Relaxed structures from a DFT study of the reaction O-Zr(NMe2)3* + NH3 → O-Zr(NH2)(NMe2)2* + HNMe2 (co-reactant's ligand exchange; following O-H* + Zr(NMe2)4 → O-Zr(NMe2)3* + HNMe2; the grafted Zr is bonded to one O and one OH of the surface) on α-cristobalite SiO2(101) with 4.9 single silanols per nm²

They can include metastable forms and reference structures, such as a clean host or a free molecule. Learned potentials proposed many of the starting structures, and made any amorphous part.

A slab (C6H36N4O64Si32Zr), relaxed in r2SCAN+rVV10 with the first 40 atoms held:
143
Lattice="12.8567 0 0 -2.0524 12.6918 0 0 0 25" pbc="T T F"
H 7.08 2.814 6
H 3.353 5.987 6
H -0.375 9.16 6
H 8.755 12.333 6
H 1.73 0.184 6.474
H 10.859 3.357 6.474
H 7.132 6.53 6.474
H 3.405 9.703 6.474
O 5.86 1.102 7.332
O 2.133 4.275 7.332
O 11.262 7.448 7.332
O 7.535 10.621 7.332
Si 6.589 2.542 7.355
Si 2.862 5.715 7.355
Si -0.866 8.888 7.355
Si 8.264 12.061 7.355
Si 2.254 0.295 7.843
O 9.267 0.518 7.774
Si 11.383 3.467 7.843
O 5.539 3.691 7.774
Si 7.656 6.64 7.843
O 1.812 6.864 7.774
Si 3.929 9.813 7.843
O 10.941 10.037 7.774
O 0 2.816 7.898
O 9.129 5.989 7.898
O 5.402 9.162 7.898
O 1.675 12.335 7.898
Si 5.232 0.017 8.345
O 2.383 1.84 8.29
Si 1.505 3.19 8.345
O 11.512 5.013 8.29
Si 10.634 6.363 8.345
O 7.785 8.186 8.29
Si 6.907 9.536 8.345
O 4.058 11.358 8.29
O 7.806 2.577 8.414
O 4.078 5.75 8.414
O 0.351 8.923 8.414
O 9.481 12.096 8.414
Si 1.652 8.065 8.845
Si 9.111 1.721 8.855
O 10.404 2.684 8.862
Si 5.375 4.887 8.857
O 6.676 5.849 8.863
O 2.954 9.021 8.865
Si 10.783 11.237 8.854
O -0.776 12.195 8.862
O 5.226 0.686 9.81
O 1.501 3.881 9.79
O 10.647 7.005 9.827
O 6.893 10.184 9.828
O 5.185 4.29 10.346
O 1.468 7.472 10.338
O 8.983 1.149 10.369
O 10.612 10.65 10.352
Si 4.504 0.528 11.246
Si 0.84 3.685 11.24
O 1.673 11.797 11.246
O 0.046 2.27 11.261
O 9.104 5.427 11.255
Si 9.946 6.81 11.26
O 5.429 8.577 11.294
Si 6.227 9.986 11.279
O -0.192 4.906 11.528
O 3.533 1.763 11.553
O 8.963 8.057 11.564
O 5.218 11.203 11.627
Si 9.431 1.426 11.906
Si 5.602 4.517 11.896
Si 1.904 7.752 11.867
Si 11.075 10.922 11.885
O 9.485 3.004 12.231
O 7.086 3.938 12.188
O 5.741 6.107 12.184
O 3.362 7.144 12.207
O 2.033 9.325 12.179
O -0.322 10.319 12.204
O -1.684 12.497 12.185
O 5.713 0.528 12.342
O 10.892 0.872 12.287
O 2.009 3.786 12.329
Si 12.474 1.214 12.425
Si 8.624 4.358 12.382
O 11.082 6.813 12.417
Si 4.926 7.475 12.374
O 7.398 10.02 12.398
Si 1.239 10.729 12.391
Si -0.418 5.976 12.718
Si 8.733 9.162 12.725
Si 4.983 12.391 12.695
O 8.338 0.644 12.832
Si 3.233 2.801 12.808
O 0.821 7.021 12.832
O 9.996 10.162 12.84
O 4.56 3.782 12.873
O 1.636 11.323 13.821
O 0.017 1.835 13.868
O 8.875 5.021 13.856
O 5.195 8.066 13.88
H 0.997 1.882 14.048
O 2.804 2.07 14.127
O -0.71 5.211 14.129
H 6.128 8.163 14.121
O 8.376 8.411 14.134
H 9.794 4.985 14.159
O 4.632 11.76 14.191
H -0.281 4.357 14.263
H 8.744 7.529 14.263
H 6.1 1.668 14.495
H 3.568 8.797 14.743
H 1.933 8.76 14.755
H 5.377 11.589 14.775
H 3.849 1.399 15.058
N 2.742 9.109 15.259
H -0.322 12.081 15.253
C 5.781 1.872 15.514
H 5.595 2.949 15.588
Zr 2.542 11.475 15.617
N 4.552 1.116 15.824
H 5.327 9.658 15.92
H -1.087 10.749 16.142
H 6.581 1.602 16.207
H 2.768 8.628 16.152
C -0.419 11.616 16.235
C 5.313 10.248 16.839
N 0.883 11.227 16.762
H 3.643 2.719 16.855
H 6.23 10.862 16.862
N 4.117 11.05 16.923
H -0.91 12.34 16.9
C 3.939 1.682 17.042
H 3.056 1.108 17.317
H 5.4 9.544 17.681
H 4.649 1.667 17.871
H 0.085 9.83 18.122
C 0.774 10.686 18.099
C 4.079 11.796 18.166
H 4.904 12.521 18.247
H 3.141 12.352 18.26
H 1.746 10.347 18.461
H 0.384 11.431 18.809
H 4.143 11.13 19.04

A slab (C6H36N4O64Si32Zr), relaxed in r2SCAN+rVV10 with the first 40 atoms held:
143
Lattice="12.8567 0 0 -2.0524 12.6918 0 0 0 25" pbc="T T F"
H 7.08 2.814 6
H 3.353 5.987 6
H -0.375 9.16 6
H 8.755 12.333 6
H 1.73 0.184 6.474
H 10.859 3.357 6.474
H 7.132 6.53 6.474
H 3.405 9.703 6.474
O 5.86 1.102 7.332
O 2.133 4.275 7.332
O 11.262 7.448 7.332
O 7.535 10.621 7.332
Si 6.589 2.542 7.355
Si 2.862 5.715 7.355
Si -0.866 8.888 7.355
Si 8.264 12.061 7.355
Si 2.254 0.295 7.843
O 9.267 0.518 7.774
Si 11.383 3.467 7.843
O 5.539 3.691 7.774
Si 7.656 6.64 7.843
O 1.812 6.864 7.774
Si 3.929 9.813 7.843
O 10.941 10.037 7.774
O 0 2.816 7.898
O 9.129 5.989 7.898
O 5.402 9.162 7.898
O 1.675 12.335 7.898
Si 5.232 0.017 8.345
O 2.383 1.84 8.29
Si 1.505 3.19 8.345
O 11.512 5.013 8.29
Si 10.634 6.363 8.345
O 7.785 8.186 8.29
Si 6.907 9.536 8.345
O 4.058 11.358 8.29
O 7.806 2.577 8.414
O 4.078 5.75 8.414
O 0.351 8.923 8.414
O 9.481 12.096 8.414
Si 1.652 8.065 8.845
Si 9.111 1.721 8.856
O 10.404 2.684 8.862
Si 5.375 4.887 8.857
O 6.676 5.849 8.862
O 2.953 9.022 8.864
Si 10.782 11.237 8.854
O -0.776 12.194 8.862
O 5.224 0.677 9.816
O 1.497 3.882 9.789
O 10.644 7.005 9.827
O 6.906 10.187 9.825
O 5.185 4.294 10.347
O 1.474 7.472 10.338
O 10.605 10.647 10.349
O 8.982 1.15 10.37
Si 0.834 3.692 11.239
Si 4.498 0.535 11.253
O 0.037 2.278 11.263
O 9.104 5.427 11.259
Si 9.944 6.812 11.261
O 5.421 8.582 11.275
Si 6.225 9.987 11.267
O 1.654 11.812 11.265
O -0.196 4.916 11.524
O 3.539 1.78 11.554
O 8.958 8.059 11.563
O 5.217 11.209 11.598
Si 9.424 1.424 11.91
Si 5.598 4.527 11.897
Si 1.902 7.76 11.867
Si 11.06 10.926 11.882
O 9.472 3.001 12.239
O 7.08 3.947 12.194
O 5.74 6.118 12.18
O 3.363 7.164 12.221
O 2.021 9.336 12.173
O -0.34 10.317 12.207
O -1.694 12.501 12.172
O 10.886 0.876 12.293
O 2.004 3.798 12.326
O 5.703 0.522 12.356
Si 12.47 1.219 12.427
Si 8.62 4.361 12.387
O 11.08 6.82 12.418
Si 4.93 7.489 12.369
O 7.382 10.016 12.4
Si 1.218 10.733 12.398
Si -0.419 5.983 12.718
Si 8.723 9.163 12.724
Si 4.976 12.379 12.682
O 8.328 0.635 12.829
Si 3.227 2.816 12.811
O 0.82 7.029 12.832
O 9.979 10.17 12.838
O 4.552 3.801 12.875
O 1.598 11.302 13.845
O 0.02 1.833 13.869
O 8.874 5.027 13.859
O 5.221 8.095 13.865
H 1.002 1.878 14.049
O 2.796 2.084 14.127
O -0.707 5.219 14.128
H 6.155 8.165 14.113
O 8.365 8.41 14.132
H 9.79 4.985 14.166
O 4.622 11.7 14.161
H -0.271 4.369 14.268
H 8.744 7.534 14.268
H 6.214 1.627 14.547
H 5.359 11.29 14.626
H 2.018 8.735 14.686
H 3.651 8.801 14.745
H 3.858 1.37 15.033
N 2.799 9.071 15.243
H -0.412 10.927 15.191
C 5.769 1.889 15.503
H 5.491 2.947 15.459
Zr 2.575 11.429 15.611
N 4.576 1.066 15.77
H 2.795 8.529 16.1
H 6.506 1.755 16.297
C -0.412 10.964 16.278
H 5.568 12.6 16.365
H -1.073 11.783 16.59
H -0.844 10.029 16.662
H 6.261 11.011 16.767
N 0.937 11.164 16.793
C 3.974 1.509 17.042
N 4.151 11.173 17.001
C 5.48 11.746 17.038
H 2.977 1.085 17.138
H 3.893 2.6 17.059
H 4.808 9.263 17.67
H 4.587 1.184 17.887
C 4.093 10.061 17.933
H 3.095 9.62 17.973
H 5.737 12.101 18.046
C 0.918 11.216 18.242
H 1.907 11.442 18.642
H 0.229 11.996 18.595
H 0.574 10.265 18.674
H 4.338 10.382 18.956

A slab (C6H36N4O64Si32Zr), relaxed in r2SCAN+rVV10 with the first 40 atoms held:
143
Lattice="12.8567 0 0 -2.0524 12.6918 0 0 0 25" pbc="T T F"
H 7.08 2.814 6
H 3.353 5.987 6
H -0.375 9.16 6
H 8.755 12.333 6
H 1.73 0.184 6.474
H 10.859 3.357 6.474
H 7.132 6.53 6.474
H 3.405 9.703 6.474
O 5.86 1.102 7.332
O 2.133 4.275 7.332
O 11.262 7.448 7.332
O 7.535 10.621 7.332
Si 6.589 2.542 7.355
Si 2.862 5.715 7.355
Si -0.866 8.888 7.355
Si 8.264 12.061 7.355
Si 2.254 0.295 7.843
O 9.267 0.518 7.774
Si 11.383 3.467 7.843
O 5.539 3.691 7.774
Si 7.656 6.64 7.843
O 1.812 6.864 7.774
Si 3.929 9.813 7.843
O 10.941 10.037 7.774
O 0 2.816 7.898
O 9.129 5.989 7.898
O 5.402 9.162 7.898
O 1.675 12.335 7.898
Si 5.232 0.017 8.345
O 2.383 1.84 8.29
Si 1.505 3.19 8.345
O 11.512 5.013 8.29
Si 10.634 6.363 8.345
O 7.785 8.186 8.29
Si 6.907 9.536 8.345
O 4.058 11.358 8.29
O 7.806 2.577 8.414
O 4.078 5.75 8.414
O 0.351 8.923 8.414
O 9.481 12.096 8.414
Si 1.651 8.064 8.848
Si 9.11 1.72 8.856
O 10.405 2.682 8.863
Si 5.375 4.89 8.859
O 6.679 5.847 8.862
O 2.953 9.021 8.863
Si 10.781 11.237 8.852
O -0.776 12.193 8.863
O 5.23 0.669 9.82
O 1.5 3.87 9.796
O 10.647 6.997 9.829
O 6.919 10.195 9.82
O 1.465 7.475 10.34
O 10.588 10.649 10.346
O 8.972 1.148 10.37
O 5.187 4.325 10.362
Si 0.831 3.661 11.242
O 5.442 8.533 11.205
Si 4.515 0.505 11.261
O 0.042 2.242 11.255
O 9.124 5.389 11.255
Si 9.95 6.784 11.261
Si 6.235 9.944 11.25
O 1.659 11.789 11.258
O -0.204 4.876 11.536
O 3.56 1.752 11.577
O 8.953 8.018 11.568
O 5.207 11.141 11.609
Si 9.408 1.398 11.914
Si 5.597 4.544 11.916
Si 1.901 7.75 11.874
Si 11.052 10.903 11.88
O 7.076 3.951 12.208
O 3.368 7.151 12.19
O 2.024 9.325 12.179
O -0.345 10.287 12.17
O -1.698 12.474 12.201
O 10.877 0.852 12.283
O 9.452 2.969 12.27
O 1.996 3.752 12.337
O 5.738 6.124 12.256
O 5.724 0.476 12.361
Si 12.459 1.193 12.42
Si 8.622 4.345 12.395
O 11.084 6.797 12.418
Si 4.925 7.507 12.357
O 7.383 9.972 12.392
Si 1.205 10.709 12.386
Si -0.417 5.958 12.72
Si 8.725 9.127 12.726
Si 4.987 12.31 12.696
O 8.322 0.591 12.828
Si 3.239 2.797 12.817
O 0.826 6.992 12.823
O 9.977 10.139 12.834
O 4.549 3.797 12.88
O 5.206 8.231 13.8
O 1.554 11.306 13.83
O -0.007 1.824 13.864
O 8.884 5.024 13.861
H 0.968 1.878 14.046
O 2.831 2.071 14.148
O -0.718 5.198 14.132
H 6.136 8.227 14.074
O 8.382 8.379 14.139
H 9.807 5 14.15
H 8.719 7.482 14.246
H 4.828 10.634 14.184
O 4.674 11.594 14.17
H 6.12 1.688 14.278
H -0.287 4.346 14.27
H 2.733 7.902 14.937
H 3.914 1.463 15.035
H 1.422 9.073 15.131
C 5.882 1.918 15.312
H 5.706 2.996 15.371
H 1.986 0.122 15.487
C 2.286 8.625 15.63
Zr 2.506 11.504 15.572
N 4.684 1.175 15.743
H 6.745 1.678 15.941
N 3.257 9.64 16.035
H -1.087 11.454 15.971
H 4.675 8.102 16.224
C -0.307 12.147 16.32
H 1.904 8.07 16.499
C 4.358 9.019 16.732
H 5.169 11.998 16.674
H 5.236 9.669 16.774
N 0.869 11.422 16.778
H 3.938 2.802 16.863
C 4.207 1.752 17.012
H 1.309 0.069 17.122
N 4.287 12.004 17.178
H 3.339 1.208 17.374
H 6.261 0.215 17.63
H -0.229 9.851 17.664
H 4.986 1.717 17.78
H 4.09 8.738 17.765
C 0.574 10.565 17.901
H 4.354 11.299 17.904
H 1.459 9.994 18.19
H 0.24 11.146 18.775

A slab (C6H36N4O64Si32Zr), relaxed in r2SCAN+rVV10 with the first 40 atoms held:
143
Lattice="12.8567 0 0 -2.0524 12.6918 0 0 0 25" pbc="T T F"
H 7.08 2.814 6
H 3.353 5.987 6
H -0.375 9.16 6
H 8.755 12.333 6
H 1.73 0.184 6.474
H 10.859 3.357 6.474
H 7.132 6.53 6.474
H 3.405 9.703 6.474
O 5.86 1.102 7.332
O 2.133 4.275 7.332
O 11.262 7.448 7.332
O 7.535 10.621 7.332
Si 6.589 2.542 7.355
Si 2.862 5.715 7.355
Si -0.866 8.888 7.355
Si 8.264 12.061 7.355
Si 2.254 0.294 7.843
O 9.266 0.518 7.774
Si 11.383 3.467 7.843
O 5.539 3.691 7.774
Si 7.656 6.64 7.843
O 1.812 6.864 7.774
Si 3.929 9.813 7.843
O 10.942 10.037 7.774
O 0 2.816 7.898
O 9.129 5.989 7.898
O 5.402 9.162 7.898
O 1.675 12.335 7.898
Si 5.232 0.017 8.345
O 2.383 1.84 8.29
Si 1.505 3.19 8.345
O 11.512 5.013 8.29
Si 10.634 6.363 8.345
O 7.785 8.186 8.29
Si 6.907 9.536 8.345
O 4.058 11.358 8.29
O 7.806 2.577 8.414
O 4.078 5.75 8.414
O 0.351 8.923 8.414
O 9.48 12.096 8.414
Si 1.652 8.065 8.846
Si 9.111 1.721 8.856
O 10.404 2.683 8.863
Si 5.375 4.887 8.858
O 6.676 5.849 8.863
O 2.953 9.022 8.864
Si 10.782 11.237 8.854
O -0.776 12.194 8.862
O 5.223 0.677 9.816
O 1.498 3.884 9.788
O 10.644 7.005 9.827
O 6.905 10.188 9.825
O 5.185 4.293 10.347
O 1.475 7.473 10.339
O 10.605 10.648 10.35
O 8.981 1.151 10.371
Si 0.833 3.693 11.238
Si 4.498 0.536 11.254
O 0.037 2.278 11.26
O 9.101 5.429 11.259
Si 9.943 6.813 11.261
O 5.42 8.584 11.274
Si 6.224 9.988 11.267
O 1.654 11.812 11.268
O -0.198 4.916 11.521
O 3.539 1.782 11.554
O 8.959 8.061 11.562
O 5.217 11.21 11.599
Si 9.423 1.426 11.911
Si 5.597 4.528 11.897
Si 1.902 7.761 11.869
Si 11.06 10.927 11.883
O 9.471 3.003 12.238
O 7.079 3.948 12.196
O 5.739 6.119 12.178
O 3.363 7.166 12.225
O 2.019 9.336 12.176
O -0.341 10.318 12.207
O -1.694 12.502 12.174
O 10.886 0.878 12.293
O 2.003 3.8 12.324
O 5.703 0.524 12.356
Si 12.47 1.221 12.426
Si 8.619 4.363 12.387
O 11.078 6.819 12.418
Si 4.931 7.49 12.369
O 7.382 10.017 12.4
Si 1.217 10.734 12.401
Si -0.421 5.981 12.716
Si 8.722 9.164 12.723
Si 4.976 12.381 12.683
O 8.328 0.637 12.83
Si 3.226 2.818 12.81
O 0.819 7.027 12.831
O 9.979 10.172 12.839
O 4.55 3.803 12.875
O 1.597 11.302 13.848
O 0.02 1.839 13.866
O 8.874 5.029 13.859
O 5.227 8.096 13.864
H 1.002 1.883 14.047
O 2.792 2.088 14.126
O -0.71 5.215 14.126
H 6.162 8.168 14.108
O 8.364 8.41 14.13
H 9.791 4.989 14.163
O 4.622 11.704 14.163
H -0.276 4.363 14.262
H 8.741 7.532 14.264
H 6.191 1.645 14.533
H 5.36 11.297 14.63
H 2.036 8.742 14.696
H 3.669 8.816 14.744
H 3.846 1.373 15.036
N 2.818 9.083 15.247
H -0.399 10.847 15.201
C 5.756 1.901 15.496
H 5.473 2.957 15.46
Zr 2.576 11.437 15.614
N 4.568 1.071 15.771
H 2.823 8.542 16.105
H 6.501 1.765 16.281
C -0.398 10.894 16.288
H 5.566 12.62 16.361
H -1.089 11.691 16.594
H -0.795 9.947 16.681
H 6.263 11.039 16.784
N 0.944 11.148 16.798
C 3.97 1.514 17.045
N 4.152 11.195 17.006
C 5.479 11.773 17.043
H 3.867 2.604 17.052
H 2.984 1.071 17.157
H 4.818 9.296 17.698
H 4.599 1.211 17.886
C 4.095 10.091 17.948
H 3.1 9.642 17.983
H 5.73 12.141 18.049
C 0.926 11.215 18.247
H 1.906 11.483 18.641
H 0.206 11.97 18.594
H 0.62 10.255 18.69
H 4.33 10.422 18.971

A slab (C4H29N3O64Si32Zr), relaxed in r2SCAN+rVV10 with the first 40 atoms held:
133
Lattice="12.8567 0 0 -2.0524 12.6918 0 0 0 25" pbc="T T F"
H 7.08 2.814 6
H 3.353 5.987 6
H -0.375 9.16 6
H 8.755 12.333 6
H 1.73 0.184 6.474
H 10.859 3.357 6.474
H 7.132 6.53 6.474
H 3.405 9.703 6.474
O 5.86 1.102 7.332
O 2.133 4.275 7.332
O 11.262 7.448 7.332
O 7.535 10.621 7.332
Si 6.589 2.542 7.355
Si 2.862 5.715 7.355
Si -0.866 8.888 7.355
Si 8.264 12.061 7.355
Si 2.254 0.295 7.843
O 9.267 0.518 7.774
Si 11.383 3.467 7.843
O 5.539 3.691 7.774
Si 7.656 6.64 7.843
O 1.812 6.864 7.774
Si 3.929 9.813 7.843
O 10.941 10.037 7.774
O 0 2.816 7.898
O 9.129 5.989 7.898
O 5.402 9.162 7.898
O 1.675 12.335 7.898
Si 5.232 0.017 8.345
O 2.383 1.84 8.29
Si 1.505 3.19 8.345
O 11.512 5.013 8.29
Si 10.634 6.363 8.345
O 7.785 8.186 8.29
Si 6.907 9.536 8.345
O 4.058 11.358 8.29
O 7.806 2.577 8.414
O 4.078 5.75 8.414
O 0.351 8.923 8.414
O 9.481 12.096 8.414
Si 9.107 1.72 8.854
O 10.407 2.677 8.864
Si 5.379 4.893 8.851
O 6.68 5.85 8.862
Si 1.651 8.063 8.851
O 2.951 9.022 8.863
Si 10.778 11.237 8.852
O -0.775 12.191 8.864
O 5.229 0.661 9.826
O 1.522 3.83 9.824
O 10.657 7.01 9.822
O 6.92 10.194 9.819
O 5.202 4.319 10.35
O 1.474 7.457 10.339
O 10.558 10.658 10.343
O 8.939 1.147 10.359
O 9.202 5.351 11.237
O 5.454 8.541 11.224
Si 4.55 0.456 11.276
O 0.075 2.174 11.26
Si 0.857 3.595 11.27
Si 9.986 6.768 11.262
Si 6.252 9.948 11.26
O 1.709 11.737 11.275
O 3.572 1.689 11.62
O -0.166 4.807 11.59
O 8.961 7.971 11.595
O 5.235 11.153 11.621
Si 9.413 1.369 11.895
Si 5.672 4.552 11.882
Si 1.939 7.706 11.871
Si 11.065 10.855 11.87
O -0.329 10.218 12.064
O 10.877 0.763 12.18
O 7.14 3.937 12.151
O 5.806 6.126 12.226
O 3.411 7.1 12.156
O 2.058 9.276 12.19
O -1.666 12.42 12.246
O 9.515 2.936 12.266
O 5.746 0.482 12.377
Si 12.438 1.118 12.395
O 2.006 3.636 12.402
Si 8.687 4.315 12.378
O 11.142 6.79 12.393
Si 4.958 7.49 12.362
O 7.415 9.964 12.384
Si 1.205 10.643 12.376
Si -0.385 5.932 12.737
Si 8.735 9.097 12.739
Si 5.006 12.311 12.72
O 8.342 0.591 12.837
Si 3.341 2.799 12.793
O 4.615 3.805 12.843
O 0.883 6.932 12.827
O 10.01 10.084 12.834
O 8.922 5.001 13.841
O 5.214 8.176 13.823
O 1.442 11.226 13.838
O -0.156 1.773 13.864
H 6.136 8.163 14.12
H 0.766 1.774 14.162
O 3.029 2.133 14.22
H 9.834 4.97 14.164
O -0.731 5.216 14.161
O 8.365 8.374 14.155
O 4.65 11.62 14.177
H -0.303 4.374 14.348
H 8.734 7.497 14.31
H 4.955 10.715 14.33
H 3.786 1.692 14.746
H 5.852 1.344 15.257
H 1.97 0.143 15.507
Zr 2.472 11.578 15.521
H 3.37 8.026 15.63
N 4.999 0.959 15.651
H 1.85 8.929 15.676
C 2.805 8.774 16.198
N 3.537 10.026 16.313
H 5.461 9.157 16.428
H -1.113 11.744 16.44
H 4.832 1.445 16.526
C -0.219 12.381 16.493
N 0.955 11.616 16.875
C 4.817 9.871 16.963
H 5.34 10.829 17.015
H 1.626 0.501 17.205
H 2.563 8.353 17.185
H 4.708 9.494 17.991
H -0.077 10.275 18.135
C 0.784 10.96 18.15
H 1.676 10.387 18.405
H 0.603 11.686 18.956

A slab (C4H29N3O64Si32Zr), relaxed in r2SCAN+rVV10 with the first 40 atoms held:
133
Lattice="12.8567 0 0 -2.0524 12.6918 0 0 0 25" pbc="T T F"
H 7.08 2.814 6
H 3.353 5.987 6
H -0.375 9.16 6
H 8.755 12.333 6
H 1.73 0.184 6.474
H 10.859 3.357 6.474
H 7.132 6.53 6.474
H 3.405 9.703 6.474
O 5.86 1.102 7.332
O 2.133 4.275 7.332
O 11.262 7.448 7.332
O 7.535 10.621 7.332
Si 6.589 2.542 7.355
Si 2.862 5.715 7.355
Si -0.866 8.888 7.355
Si 8.264 12.061 7.355
Si 2.254 0.295 7.843
O 9.267 0.518 7.774
Si 11.383 3.467 7.843
O 5.539 3.691 7.774
Si 7.656 6.64 7.843
O 1.812 6.864 7.774
Si 3.929 9.813 7.843
O 10.941 10.037 7.774
O 0 2.816 7.898
O 9.129 5.989 7.898
O 5.402 9.162 7.898
O 1.675 12.335 7.898
Si 5.232 0.017 8.345
O 2.383 1.84 8.29
Si 1.505 3.19 8.345
O 11.512 5.013 8.29
Si 10.634 6.363 8.345
O 7.785 8.186 8.29
Si 6.907 9.536 8.345
O 4.058 11.358 8.29
O 7.806 2.577 8.414
O 4.078 5.75 8.414
O 0.351 8.923 8.414
O 9.481 12.096 8.414
Si 9.101 1.719 8.849
Si 5.379 4.893 8.847
Si 1.652 8.064 8.849
O 10.408 2.67 8.866
O 6.681 5.85 8.862
O 2.953 9.021 8.863
Si 10.778 11.237 8.857
O -0.776 12.192 8.863
O 5.238 0.667 9.822
O 1.53 3.789 9.844
O 10.682 6.988 9.832
O 6.935 10.196 9.817
O 8.86 1.157 10.345
O 5.196 4.319 10.34
O 1.486 7.458 10.338
O 10.568 10.67 10.355
O 9.267 5.274 11.229
O 5.506 8.502 11.201
Si 4.574 0.447 11.277
Si 0.906 3.562 11.312
Si 10.027 6.704 11.272
Si 6.288 9.917 11.261
O 1.725 11.733 11.251
O 0.097 2.16 11.35
O 3.607 1.677 11.649
O -0.109 4.789 11.622
O 8.988 7.891 11.615
O 5.255 11.096 11.647
Si 9.403 1.309 11.861
Si 5.707 4.535 11.859
Si 1.987 7.718 11.856
Si 11.078 10.835 11.887
O 10.863 0.651 11.98
O 7.172 3.888 12.072
O 3.452 7.093 12.128
O -0.303 10.215 12.052
O 5.859 6.104 12.221
O 2.098 9.286 12.175
O 9.546 2.863 12.3
Si 5.004 7.465 12.346
O -1.692 12.386 12.329
O 5.776 0.445 12.37
Si 12.373 1.066 12.402
O 2.054 3.606 12.444
Si 8.712 4.245 12.356
O 11.174 6.708 12.417
O 7.459 9.914 12.375
Si 1.23 10.648 12.363
Si 8.767 9.034 12.742
Si 5.021 12.264 12.735
O 8.367 0.532 12.841
Si 3.404 2.783 12.833
O 4.663 3.809 12.838
Si -0.306 5.927 12.752
O 0.937 6.954 12.833
O 10.05 10.008 12.835
O 8.884 4.949 13.823
O 5.243 8.157 13.807
O 1.472 11.236 13.818
O 12.439 1.633 13.918
H -0.364 2.581 14.063
H 6.159 8.14 14.12
O -0.525 5.203 14.204
O 8.393 8.314 14.159
O 4.657 11.588 14.194
O 3.196 2.151 14.283
H 9.733 4.816 14.258
H 8.726 7.419 14.291
H 4.935 10.673 14.343
H 3.968 1.73 14.777
H 0.187 5.288 14.841
H 1.985 0.253 15.444
H 6.041 1.246 15.428
Zr 2.449 11.595 15.535
H 3.364 8.017 15.593
H 1.823 8.888 15.607
N 5.141 0.913 15.755
C 2.761 8.74 16.157
N 3.459 10.003 16.325
H -1.153 11.832 16.286
C -0.255 12.455 16.403
H 5.402 9.189 16.523
H 4.917 1.425 16.601
N 0.886 11.659 16.83
C 4.706 9.869 17.038
H 1.565 0.552 17.132
H 2.499 8.291 17.126
H 5.194 10.841 17.142
H 4.553 9.462 18.049
H -0.225 10.336 18.044
C 0.65 11.002 18.094
H 1.518 10.408 18.382
H 0.453 11.73 18.895

A slab (C4H29N3O64Si32Zr), relaxed in r2SCAN+rVV10 with the first 40 atoms held:
133
Lattice="12.8567 0 0 -2.0524 12.6918 0 0 0 25" pbc="T T F"
H 7.08 2.814 6
H 3.353 5.987 6
H -0.375 9.16 6
H 8.755 12.333 6
H 1.73 0.184 6.474
H 10.859 3.357 6.474
H 7.132 6.53 6.474
H 3.405 9.703 6.474
O 5.86 1.102 7.332
O 2.133 4.275 7.332
O 11.262 7.448 7.332
O 7.535 10.621 7.332
Si 6.589 2.542 7.355
Si 2.862 5.715 7.355
Si -0.866 8.888 7.355
Si 8.264 12.061 7.355
Si 2.254 0.295 7.843
O 9.267 0.518 7.774
Si 11.383 3.467 7.843
O 5.539 3.691 7.774
Si 7.656 6.64 7.843
O 1.812 6.864 7.774
Si 3.929 9.813 7.843
O 10.941 10.037 7.774
O 0 2.816 7.898
O 9.129 5.989 7.898
O 5.402 9.162 7.898
O 1.675 12.335 7.898
Si 5.232 0.017 8.345
O 2.383 1.84 8.29
Si 1.505 3.19 8.345
O 11.512 5.013 8.29
Si 10.634 6.363 8.345
O 7.785 8.186 8.29
Si 6.907 9.536 8.345
O 4.058 11.358 8.29
O 7.806 2.577 8.414
O 4.078 5.75 8.414
O 0.351 8.923 8.414
O 9.481 12.096 8.414
Si 9.108 1.721 8.852
O 10.407 2.678 8.864
Si 5.378 4.891 8.853
O 6.679 5.849 8.862
Si 1.651 8.063 8.851
O 2.952 9.021 8.863
Si 10.78 11.237 8.852
O -0.776 12.193 8.864
O 5.228 0.687 9.811
O 1.524 3.834 9.821
O 10.659 7.009 9.822
O 6.902 10.176 9.83
O 5.199 4.308 10.348
O 1.47 7.461 10.339
O 10.577 10.656 10.346
O 8.947 1.147 10.358
O 9.177 5.37 11.235
O 1.722 11.729 11.221
Si 4.541 0.461 11.251
O 0.075 2.186 11.26
Si 0.859 3.605 11.268
Si 9.979 6.777 11.259
O 5.457 8.548 11.297
Si 6.255 9.953 11.288
O 3.544 1.672 11.615
O -0.163 4.818 11.586
O 8.969 7.995 11.586
O 5.249 11.17 11.646
Si 9.426 1.386 11.889
Si 5.665 4.534 11.884
Si 1.936 7.705 11.872
Si 11.079 10.866 11.873
O -0.31 10.243 12.094
O 10.886 0.776 12.189
O 9.528 2.955 12.247
O 7.137 3.924 12.15
O 5.792 6.106 12.229
O 3.4 7.087 12.155
O 2.066 9.278 12.187
O -1.658 12.432 12.238
O 5.739 0.493 12.345
Si 1.236 10.657 12.348
Si 12.448 1.13 12.398
O 2.01 3.644 12.399
Si 8.68 4.322 12.373
O 11.13 6.788 12.396
Si 4.944 7.468 12.401
O 7.434 9.984 12.397
Si -0.392 5.937 12.736
Si 8.75 9.109 12.742
Si 5.008 12.352 12.715
O 8.353 0.617 12.837
Si 3.328 2.781 12.794
O 4.614 3.772 12.842
O 0.869 6.945 12.826
O 10.028 10.095 12.839
O 8.916 5 13.839
O 1.525 11.294 13.786
O -0.133 1.773 13.868
O 5.166 8.085 13.894
H 0.793 1.763 14.16
O 2.992 2.109 14.211
H 9.827 4.963 14.164
O -0.734 5.215 14.157
H 6.087 8.128 14.186
O 8.4 8.376 14.156
O 4.592 11.752 14.19
H -0.294 4.38 14.348
H 8.759 7.493 14.297
H 6.451 1.487 14.739
H 3.693 1.632 14.794
H 5.21 11.306 14.781
H -0.688 11.236 15.313
H 5.689 2.882 15.492
Zr 2.464 11.624 15.502
C 5.948 1.825 15.642
H 4.249 9.537 15.708
N 4.744 1.038 15.917
N 3.822 10.25 16.294
C -0.534 11.16 16.39
H 6.667 1.777 16.471
H -0.914 10.185 16.723
N 0.868 11.318 16.709
H 3.877 2.698 16.902
H -1.143 11.934 16.878
C 4.069 1.631 17.076
H 3.756 9.857 17.225
H 3.113 1.141 17.253
H 4.677 1.555 17.988
C 1.135 11.197 18.126
H 2.193 11.389 18.345
H 0.897 10.192 18.501
H 0.552 11.921 18.713
